Relaxed structures: AgSc2AsSe2

In AgSc2AsSe2, a fraction x of the As atoms was replaced by Bi. Every composition used one cell of 12 atoms with 2 of these sites, and the atoms and the lattice relaxed.

AgSc2AsSe2 (I-4m2), relaxed in r2SCAN+rVV10+SOC (our DFT code):
{"group": "I-4m2", "cell": {"a": 4.311, "c": 17.673}, "sites": [["Ag", "2a", 0, 0, 0], ["As", "2d", 0, 0.5, 0.75], ["Sc", "4e", 0, 0, 0.3351], ["Se", "4f", 0, 0.5, 0.0859]]}

Ag2Sc4BiAsSe4 (C222), relaxed in PBEsol (our DFT code):
{"group": "C222", "cell": {"a": 6.208, "b": 17.477, "c": 6.206}, "sites": [["Ag", "4k", 0.25, 0.25, 0.7499], ["As", "2a", 0, 0, 0], ["Bi", "2c", 0, 0.5, 0.5], ["Sc", "8l", 0.2326, 0.0934, 0.2328], ["Se", "4g", 0, 0.3314, 0], ["Se", "4h", 0, 0.1687, 0.5]]}

Ag2Sc4BiAsSe4 (C222), relaxed in LDA (VASP):
{"group": "C222", "cell": {"a": 6.153, "b": 17.25, "c": 6.154}, "sites": [["Ag", "4k", 0.25, 0.25, 0.7507], ["As", "2a", 0, 0, 0], ["Bi", "2c", 0, 0.5, 0.5], ["Sc", "8l", 0.2324, 0.0936, 0.2331], ["Se", "4g", 0, 0.3309, 0], ["Se", "4h", 0, 0.1697, 0.5]]}

Ag2Sc4BiAsSe4 (C222), relaxed in r2SCAN+rVV10+SOC (our DFT code):
{"group": "C222", "cell": {"a": 6.232, "b": 17.685, "c": 6.228}, "sites": [["Ag", "4k", 0.25, 0.25, 0.7484], ["As", "2a", 0, 0, 0], ["Bi", "2c", 0, 0.5, 0.5], ["Sc", "8l", 0.2337, 0.0925, 0.2333], ["Se", "4g", 0, 0.3324, 0], ["Se", "4h", 0, 0.1671, 0.5]]}

Ag2Sc4BiAsSe4 (C222), relaxed in MS0 (VASP):
{"group": "C222", "cell": {"a": 6.227, "b": 17.941, "c": 6.295}, "sites": [["Ag", "4k", 0.25, 0.25, 0.7483], ["As", "2a", 0, 0, 0], ["Bi", "2c", 0, 0.5, 0.5], ["Sc", "8l", 0.2336, 0.0932, 0.2339], ["Se", "4g", 0, 0.331, 0], ["Se", "4h", 0, 0.1686, 0.5]]}

AgSc2BiSe2 (I-4m2), relaxed in r2SCAN (our DFT code):
{"group": "I-4m2", "cell": {"a": 4.483, "c": 18.223}, "sites": [["Ag", "2a", 0, 0, 0], ["Bi", "2d", 0, 0.5, 0.75], ["Sc", "4e", 0, 0, 0.3493], ["Se", "4f", 0, 0.5, 0.0798]]}

AgSc2BiSe2 (I-4m2), relaxed in PBEsol (our DFT code):
{"group": "I-4m2", "cell": {"a": 4.45, "c": 17.845}, "sites": [["Ag", "2a", 0, 0, 0], ["Bi", "2d", 0, 0.5, 0.75], ["Sc", "4e", 0, 0, 0.3508], ["Se", "4f", 0, 0.5, 0.0778]]}
